Relaxed structures: Pnma Cr3C(001) on P21/m MoTe2(001)

2 cells of Cr3C(001) on 3 of MoTe2(001), with [010] along [100]; the film is strained by +1.1% and −3.5% in the plane and +2.2% along its normal. The learned potential PET-MAD placed the film on the substrate, for up to three pairs of terminations. DFT then relaxed up to 6 Å on each side of the interface, with the rest of the substrate held and the rest of the film rigid, and the same atoms of each slab alone.

The interface (24 C, 72 Cr, 12 Mo and 24 Te atoms), relaxed in r2SCAN+rVV10:
132
Lattice="0 6.3308 0 -10.4918 0 0 0 0 40.32" pbc="T T F"
Te -7.869 3.628 7.286
Te -4.371 3.628 7.286
Te -0.874 3.628 7.286
Te -9.618 0.441 7.858
Te -6.12 0.441 7.858
Te -2.623 0.441 7.858
Mo -9.616 4.297 9.235
Mo -6.119 4.297 9.235
Mo -2.622 4.297 9.235
Mo -7.871 2.01 9.438
Mo -4.374 2.01 9.438
Mo -0.877 2.01 9.438
Te -7.876 5.863 10.785
Te -4.378 5.863 10.785
Te -0.881 5.863 10.785
Te -9.617 2.672 11.387
Te -6.12 2.672 11.387
Te -2.623 2.672 11.387
Te -9.672 0.1 14.384
Te -6.1 0.076 14.414
Te -2.564 0.253 14.469
Te -4.232 3.44 14.921
Te -7.878 3.233 14.983
Te -0.922 3.421 14.979
Mo -7.957 5.778 16.312
Mo -9.856 1.819 16.439
Mo -5.794 1.831 16.407
Mo -4.289 5.915 16.39
Mo -0.869 5.853 16.402
Mo -2.61 1.871 16.635
Te -6.075 4.303 17.716
Te -7.811 1.383 18.066
Te -2.691 4.322 18.08
Te -9.57 4.271 18.196
Te -0.733 1.127 18.589
Te -4.472 1.142 18.711
Cr -2.547 2.462 20.031
Cr -1.027 4.567 20.077
Cr -6.352 4.343 20.232
Cr -7.698 6.19 20.187
Cr -2.647 6.282 20.284
Cr -8.085 2.362 20.479
Cr -8.898 4.472 20.878
Cr -10.412 0.15 21.028
Cr -5.22 2.433 20.988
Cr -0.054 2.505 21.026
Cr -3.609 4.231 20.991
Cr -5.161 6.224 21.049
C -1.615 1.26 21.447
C -6.755 1.137 21.454
C -0.207 4.461 21.915
C -5.437 4.352 22.011
Cr -3.409 1.299 22.349
Cr -8.623 1.162 22.398
Cr -7.053 3.145 22.42
Cr -1.824 3.204 22.382
Cr -1.813 5.648 22.394
Cr -7.042 5.577 22.458
Cr -9.667 3.17 23.183
Cr -9.681 5.592 23.241
Cr -6.017 1.211 23.306
Cr -0.764 1.26 23.288
Cr -4.431 3.174 23.273
Cr -4.423 5.617 23.261
C -8.078 4.377 23.711
C -2.819 4.413 23.692
C -4.178 1.223 24.241
C -9.428 1.235 24.259
Cr -2.582 0.006 24.692
Cr -7.839 2.449 24.7
Cr -2.583 2.46 24.7
Cr -6.257 4.4 24.675
Cr -1.01 4.372 24.666
Cr -7.842 6.318 24.724
Cr -10.439 2.454 25.526
Cr -5.193 2.454 25.526
Cr -8.943 4.391 25.521
Cr -3.697 4.391 25.521
Cr -10.439 6.329 25.525
Cr -5.193 6.329 25.525
C -6.791 1.228 25.959
C -1.546 1.228 25.959
C -5.469 4.392 26.547
C -0.223 4.392 26.547
Cr -8.562 1.225 26.989
Cr -3.316 1.225 26.989
Cr -7.069 3.163 26.98
Cr -1.823 3.163 26.98
Cr -7.069 5.623 26.982
Cr -1.823 5.623 26.982
Cr -5.944 1.224 27.805
Cr -0.698 1.224 27.805
Cr -9.695 3.161 27.811
Cr -4.449 3.161 27.811
Cr -9.693 5.621 27.811
Cr -4.447 5.621 27.811
C -8.088 4.391 28.282
C -2.843 4.391 28.282
C -9.418 1.225 28.821
C -4.172 1.225 28.821
Cr -7.817 -0.001 29.239
Cr -2.571 -0.001 29.239
Cr -7.816 2.451 29.237
Cr -2.57 2.451 29.237
Cr -6.274 4.39 29.274
Cr -1.029 4.39 29.274
Cr -10.422 2.456 30.107
Cr -5.176 2.456 30.107
Cr -10.422 6.327 30.107
Cr -5.176 6.327 30.107
Cr -8.915 4.391 30.172
Cr -3.67 4.391 30.172
C -6.81 1.226 30.467
C -1.564 1.226 30.467
C -5.496 4.391 31.185
C -0.25 4.391 31.185
Cr -8.601 1.226 31.519
Cr -3.355 1.226 31.519
Cr -7.058 3.123 31.504
Cr -1.812 3.123 31.504
Cr -7.058 5.661 31.504
Cr -1.812 5.661 31.504
Cr -6.023 1.227 32.282
Cr -0.777 1.227 32.282
C -8.242 4.391 32.324
C -2.996 4.391 32.324
Cr -9.613 3.066 32.357
Cr -4.367 3.066 32.357
Cr -9.614 5.717 32.356
Cr -4.368 5.717 32.356
C -9.611 1.227 33.152
C -4.365 1.227 33.152

The strained slab of Pnma Cr3C(001) alone (24 C and 72 Cr atoms), relaxed in r2SCAN+rVV10:
96
Lattice="0 6.3308 0 -10.4918 0 0 0 0 26.88" pbc="T T F"
Cr -6.245 4.492 6.994
Cr -1.005 4.462 6.996
Cr -8.078 0.176 7.124
Cr -2.833 2.441 7.125
Cr -7.834 2.628 7.067
Cr -2.568 6.309 7.066
Cr -10.385 0.003 7.782
Cr -5.061 0.073 7.769
Cr -10.275 2.528 7.765
Cr -5.143 2.617 7.781
Cr -8.718 4.477 7.932
Cr -3.476 4.473 7.939
C -6.698 1.321 8.174
C -1.449 1.297 8.171
C -5.399 4.495 8.777
C -0.15 4.45 8.772
Cr -3.327 1.301 9.147
Cr -8.572 1.319 9.154
Cr -6.983 3.215 9.226
Cr -1.716 3.196 9.19
Cr -1.734 5.734 9.228
Cr -6.964 5.75 9.193
Cr -9.618 3.247 10.05
Cr -5.951 1.323 10.088
Cr -0.703 1.295 10.085
Cr -4.379 3.233 10.057
Cr -9.623 5.713 10.057
Cr -4.372 5.703 10.051
C -8.022 4.489 10.446
C -2.778 4.458 10.442
C -9.355 1.307 11.042
C -4.109 1.309 11.039
Cr -6.199 4.483 11.449
Cr -7.768 0.083 11.492
Cr -2.527 0.077 11.5
Cr -7.773 2.539 11.502
Cr -2.521 2.533 11.49
Cr -0.957 4.464 11.451
Cr -10.374 0.08 12.309
Cr -5.128 0.08 12.309
Cr -10.374 2.535 12.31
Cr -5.128 2.535 12.31
Cr -8.878 4.473 12.305
Cr -3.632 4.473 12.305
C -6.727 1.309 12.743
C -1.481 1.309 12.743
C -5.404 4.474 13.331
C -0.158 4.474 13.331
Cr -8.498 1.307 13.774
Cr -3.252 1.307 13.774
Cr -7.004 3.244 13.765
Cr -1.758 3.244 13.765
Cr -7.004 5.704 13.766
Cr -1.758 5.704 13.766
Cr -5.879 1.306 14.59
Cr -0.633 1.306 14.59
Cr -9.63 3.243 14.595
Cr -4.384 3.243 14.595
Cr -9.628 5.702 14.595
Cr -4.382 5.702 14.595
C -8.024 4.472 15.067
C -2.778 4.472 15.067
C -9.353 1.307 15.606
C -4.107 1.307 15.606
Cr -7.752 0.081 16.023
Cr -2.506 0.081 16.023
Cr -7.751 2.533 16.021
Cr -2.505 2.533 16.021
Cr -6.21 4.472 16.059
Cr -0.964 4.472 16.059
Cr -10.357 0.078 16.891
Cr -5.112 0.078 16.891
Cr -10.357 2.538 16.891
Cr -5.112 2.538 16.891
Cr -8.851 4.472 16.956
Cr -3.605 4.472 16.956
C -6.745 1.307 17.252
C -1.499 1.307 17.252
C -5.432 4.472 17.969
C -0.186 4.472 17.969
Cr -8.537 1.307 18.303
Cr -3.291 1.307 18.303
Cr -6.993 3.205 18.288
Cr -1.747 3.205 18.288
Cr -6.993 5.743 18.288
Cr -1.748 5.743 18.288
Cr -5.958 1.309 19.066
Cr -0.712 1.309 19.066
Cr -9.548 3.147 19.141
Cr -4.302 3.147 19.141
C -8.177 4.473 19.108
C -2.931 4.473 19.108
Cr -9.549 5.798 19.14
Cr -4.304 5.798 19.14
C -9.546 1.309 19.937
C -4.3 1.309 19.937

The interface (24 C, 72 Cr, 12 Mo and 24 Te atoms), relaxed in r2SCAN+rVV10:
132
Lattice="0 6.3308 0 -10.4918 0 0 0 0 40.32" pbc="T T F"
Te -9.613 5.041 7.286
Te -6.115 5.041 7.286
Te -2.618 5.041 7.286
Te -7.867 1.897 7.857
Te -4.369 1.897 7.857
Te -0.872 1.897 7.857
Mo -7.865 4.376 9.237
Mo -4.368 4.376 9.237
Mo -0.871 4.376 9.237
Mo -9.618 0.332 9.437
Mo -6.121 0.332 9.437
Mo -2.623 0.332 9.437
Te -9.616 2.803 10.786
Te -6.119 2.803 10.786
Te -2.622 2.803 10.786
Te -7.869 5.999 11.386
Te -4.372 5.999 11.386
Te -0.874 5.999 11.386
Te -7.855 3.719 14.265
Te -4.394 3.685 14.357
Te -0.964 3.826 14.374
Te -6.076 0.57 14.845
Te -2.733 0.546 14.919
Te -9.677 0.673 14.961
Mo -9.56 4.434 16.165
Mo -6.13 4.439 16.247
Mo -2.762 4.42 16.311
Mo -7.685 2.099 16.387
Mo -1.164 2.124 16.41
Mo -4.404 2.121 16.536
Te -7.937 5.989 17.762
Te -4.439 5.98 17.852
Te -9.664 2.693 18.099
Te -0.839 6.013 18.437
Te -2.613 2.834 18.517
Te -6.3 2.954 18.475
Cr -9.34 0.586 20.109
Cr -2.773 5.063 20.055
Cr -8.032 5.098 20.229
Cr -4.337 0.497 20.291
Cr -4.59 2.862 20.374
Cr -9.828 3.099 20.588
Cr -0.07 5.19 20.946
Cr -1.672 0.728 20.972
Cr -6.925 3.126 21.043
Cr -1.724 3.064 21.027
Cr -6.741 0.618 21.051
Cr -5.203 5.025 21.291
C -8.437 1.807 21.448
C -3.279 1.79 21.519
C -1.909 5.021 21.895
C -7.14 5.025 22.002
Cr -10.3 1.777 22.436
Cr -3.464 3.745 22.436
Cr -8.725 6.258 22.448
Cr -5.08 1.866 22.453
Cr -8.723 3.796 22.472
Cr -3.432 6.249 22.453
Cr -0.823 3.781 23.172
Cr -0.876 6.197 23.227
Cr -7.694 1.844 23.322
Cr -6.135 3.777 23.312
Cr -6.133 6.249 23.295
Cr -2.435 1.848 23.359
C -9.755 5.023 23.733
C -4.523 5.007 23.669
C -5.862 1.849 24.315
C -0.607 1.851 24.293
Cr -9.527 0.612 24.746
Cr -4.266 0.611 24.735
Cr -9.524 3.081 24.734
Cr -4.271 3.079 24.738
Cr -7.94 5.024 24.705
Cr -2.703 5.005 24.692
Cr -5.382 5.011 25.549
Cr -0.136 5.011 25.549
Cr -6.878 0.619 25.553
Cr -1.632 0.619 25.553
Cr -6.878 3.074 25.554
Cr -1.632 3.074 25.554
C -8.476 1.848 25.987
C -3.231 1.848 25.987
C -7.154 5.012 26.576
C -1.908 5.012 26.576
Cr -10.247 1.845 27.018
Cr -5.001 1.845 27.018
Cr -8.754 3.783 27.009
Cr -3.508 3.783 27.009
Cr -8.754 6.243 27.01
Cr -3.508 6.243 27.01
Cr -7.629 1.844 27.834
Cr -2.383 1.844 27.834
Cr -6.134 3.781 27.84
Cr -0.888 3.781 27.84
Cr -6.132 6.241 27.839
Cr -0.886 6.241 27.839
C -9.773 5.011 28.311
C -4.527 5.011 28.311
C -5.857 1.845 28.85
C -0.611 1.845 28.85
Cr -9.502 0.62 29.267
Cr -4.256 0.62 29.267
Cr -9.501 3.071 29.266
Cr -4.255 3.071 29.266
Cr -7.959 5.011 29.303
Cr -2.713 5.011 29.303
Cr -6.861 0.617 30.136
Cr -1.615 0.617 30.136
Cr -6.861 3.077 30.136
Cr -1.615 3.077 30.136
Cr -5.355 5.011 30.201
Cr -0.109 5.011 30.201
C -8.495 1.846 30.496
C -3.249 1.846 30.496
C -7.181 5.011 31.213
C -1.935 5.011 31.213
Cr -10.286 1.846 31.547
Cr -5.04 1.846 31.547
Cr -8.743 3.744 31.532
Cr -3.497 3.744 31.532
Cr -8.743 6.281 31.532
Cr -3.497 6.281 31.532
Cr -7.708 1.847 32.31
Cr -2.462 1.847 32.31
Cr -6.053 0.006 32.384
Cr -0.807 0.006 32.384
Cr -6.052 3.686 32.385
Cr -0.806 3.686 32.385
C -9.927 5.012 32.353
C -4.681 5.012 32.353
C -6.05 1.848 33.181
C -0.804 1.848 33.181

The interface (24 C, 72 Cr, 12 Mo and 24 Te atoms), relaxed in r2SCAN+rVV10:
132
Lattice="0 6.3308 0 -10.4918 0 0 0 0 38.4" pbc="T T F"
Te -9.613 5.041 6.569
Te -6.115 5.041 6.569
Te -2.618 5.041 6.569
Te -7.867 1.897 7.139
Te -4.369 1.897 7.139
Te -0.872 1.897 7.139
Mo -7.865 4.376 8.519
Mo -4.368 4.376 8.519
Mo -0.871 4.376 8.519
Mo -9.618 0.332 8.719
Mo -6.121 0.332 8.719
Mo -2.623 0.332 8.719
Te -9.616 2.803 10.068
Te -6.119 2.803 10.068
Te -2.622 2.803 10.068
Te -7.869 5.999 10.668
Te -4.372 5.999 10.668
Te -0.874 5.999 10.668
Te -0.843 2.424 13.615
Te -4.451 2.456 13.614
Te -7.876 2.418 13.723
Te -9.587 5.538 14.198
Te -6.215 5.548 14.218
Te -2.627 5.675 14.241
Mo -2.645 3.117 15.483
Mo -9.642 3.101 15.631
Mo -4.589 0.765 15.706
Mo -0.665 0.76 15.727
Mo -6.123 3.092 15.667
Mo -7.944 0.777 15.837
Te -4.303 4.659 17.122
Te -7.9 4.638 17.199
Te -0.966 4.584 17.273
Te -2.632 1.402 17.42
Te -6.146 1.398 17.787
Te -9.806 1.681 17.849
Cr -1.254 3.089 19.612
Cr -8.065 1.167 19.716
Cr -6.505 3.163 19.686
Cr -2.863 4.931 19.657
Cr -8.043 4.908 19.797
C -9.44 6.17 19.848
C -4.203 6.247 19.849
Cr -2.817 1.223 19.89
Cr -0.171 1.146 20.51
Cr -5.427 1.172 20.512
Cr -0.183 4.93 20.501
Cr -8.993 3.061 20.613
Cr -3.759 3.107 20.616
Cr -5.404 4.968 20.561
C -6.939 6.231 20.935
C -1.698 6.197 20.907
C -5.683 3.067 21.5
C -0.426 3.053 21.455
Cr -8.827 6.239 21.869
Cr -3.579 6.211 21.871
Cr -7.284 1.826 21.954
Cr -2.006 1.855 21.991
Cr -7.283 4.299 21.999
Cr -2.024 4.301 21.981
Cr -9.913 1.836 22.778
Cr -4.661 1.829 22.767
Cr -9.924 4.283 22.763
Cr -4.674 4.292 22.786
Cr -0.974 6.22 22.786
Cr -6.229 6.258 22.819
C -8.319 3.058 23.216
C -3.073 3.063 23.219
C -9.646 6.225 23.754
C -4.39 6.229 23.762
Cr -8.057 1.118 24.215
Cr -2.812 1.118 24.213
Cr -6.492 3.056 24.194
Cr -1.247 3.065 24.203
Cr -8.068 5.008 24.214
Cr -2.805 5.007 24.215
Cr -5.417 1.126 25.045
Cr -0.171 1.126 25.045
Cr -9.167 3.063 25.04
Cr -3.921 3.063 25.04
Cr -5.417 5.001 25.044
Cr -0.171 5.001 25.044
C -7.016 6.23 25.478
C -1.77 6.23 25.478
C -5.693 3.064 26.066
C -0.447 3.064 26.066
Cr -7.293 1.834 26.5
Cr -2.047 1.834 26.5
Cr -7.293 4.294 26.501
Cr -2.047 4.294 26.501
Cr -8.786 6.227 26.509
Cr -3.541 6.227 26.509
Cr -6.175 6.229 27.321
Cr -0.929 6.229 27.321
Cr -9.904 1.857 27.359
Cr -4.658 1.857 27.359
Cr -9.904 4.27 27.359
Cr -4.659 4.27 27.359
C -8.302 3.064 27.813
C -3.056 3.064 27.813
C -9.643 6.229 28.339
C -4.397 6.229 28.339
Cr -8.032 1.11 28.78
Cr -2.786 1.11 28.78
Cr -6.51 3.063 28.807
Cr -1.264 3.063 28.807
Cr -8.032 5.016 28.781
Cr -2.786 5.016 28.781
Cr -5.417 1.119 29.624
Cr -0.171 1.119 29.624
Cr -5.417 5.01 29.622
Cr -0.172 5.01 29.622
Cr -9.122 3.064 29.707
Cr -3.876 3.064 29.707
C -7.04 6.23 30.075
C -1.794 6.23 30.075
C -5.748 3.062 30.677
C -0.502 3.062 30.677
Cr -8.883 6.229 31.009
Cr -3.638 6.229 31.009
Cr -7.289 1.78 31.073
Cr -2.043 1.78 31.073
Cr -7.288 4.348 31.073
Cr -2.042 4.348 31.073
Cr -9.888 1.738 31.762
Cr -4.642 1.738 31.762
C -8.488 3.063 31.826
C -3.242 3.063 31.826
Cr -9.887 4.386 31.759
Cr -4.641 4.386 31.759
Cr -6.11 6.229 31.854
Cr -0.864 6.229 31.854

The strained slab of Pnma Cr3C(001) alone (24 C and 72 Cr atoms), relaxed in r2SCAN+rVV10:
96
Lattice="0 6.3308 0 -10.4918 0 0 0 0 25.6" pbc="T T F"
C -9.457 6.211 6.723
C -4.211 6.211 6.723
Cr -8.069 1.207 6.845
Cr -2.823 1.207 6.845
Cr -6.538 3.045 6.774
Cr -1.292 3.046 6.774
Cr -8.069 4.885 6.845
Cr -2.823 4.885 6.845
Cr -5.402 1.152 7.519
Cr -0.156 1.152 7.519
Cr -5.402 4.94 7.519
Cr -0.156 4.94 7.519
Cr -9.037 3.046 7.728
Cr -3.791 3.046 7.728
C -6.93 6.211 7.925
C -1.684 6.211 7.925
C -5.718 3.046 8.562
C -0.472 3.046 8.562
Cr -8.838 6.211 8.883
Cr -3.593 6.211 8.883
Cr -7.301 1.784 8.997
Cr -2.055 1.784 8.997
Cr -7.301 4.308 8.996
Cr -2.055 4.308 8.996
Cr -9.942 1.806 9.823
Cr -4.696 1.806 9.823
Cr -9.942 4.285 9.824
Cr -4.696 4.285 9.824
Cr -6.231 6.211 9.822
Cr -0.985 6.211 9.822
C -8.344 3.046 10.219
C -3.098 3.046 10.219
C -9.649 6.211 10.786
C -4.403 6.211 10.786
Cr -8.073 1.102 11.247
Cr -2.828 1.102 11.247
Cr -6.512 3.046 11.219
Cr -1.266 3.046 11.219
Cr -8.073 4.99 11.248
Cr -2.827 4.99 11.248
Cr -5.433 1.108 12.07
Cr -0.188 1.108 12.07
Cr -9.183 3.045 12.066
Cr -3.937 3.045 12.066
Cr -5.434 4.983 12.07
Cr -0.188 4.983 12.07
C -7.032 6.212 12.504
C -1.786 6.212 12.504
C -5.709 3.046 13.092
C -0.464 3.046 13.092
Cr -7.309 1.817 13.526
Cr -2.063 1.817 13.526
Cr -7.309 4.277 13.527
Cr -2.063 4.277 13.527
Cr -8.803 6.21 13.535
Cr -3.557 6.21 13.535
Cr -6.191 6.211 14.347
Cr -0.946 6.211 14.347
Cr -9.921 1.839 14.385
Cr -4.675 1.839 14.385
Cr -9.921 4.252 14.385
Cr -4.675 4.252 14.385
C -8.318 3.046 14.839
C -3.072 3.046 14.839
C -9.659 6.211 15.365
C -4.413 6.211 15.365
Cr -8.048 1.092 15.806
Cr -2.802 1.092 15.806
Cr -6.527 3.046 15.833
Cr -1.281 3.046 15.833
Cr -8.049 4.998 15.807
Cr -2.803 4.998 15.807
Cr -5.434 1.101 16.649
Cr -0.188 1.101 16.649
Cr -5.434 4.992 16.648
Cr -0.188 4.992 16.648
Cr -9.138 3.047 16.733
Cr -3.892 3.047 16.733
C -7.056 6.212 17.1
C -1.81 6.212 17.1
C -5.764 3.044 17.703
C -0.518 3.044 17.703
Cr -8.9 6.211 18.035
Cr -3.654 6.211 18.035
Cr -7.305 1.762 18.099
Cr -2.059 1.762 18.099
Cr -7.304 4.33 18.099
Cr -2.058 4.33 18.099
Cr -9.905 1.72 18.788
Cr -4.659 1.72 18.788
Cr -9.903 4.368 18.785
Cr -4.658 4.368 18.785
C -8.505 3.045 18.852
C -3.259 3.045 18.852
Cr -6.126 6.211 18.88
Cr -0.88 6.211 18.88
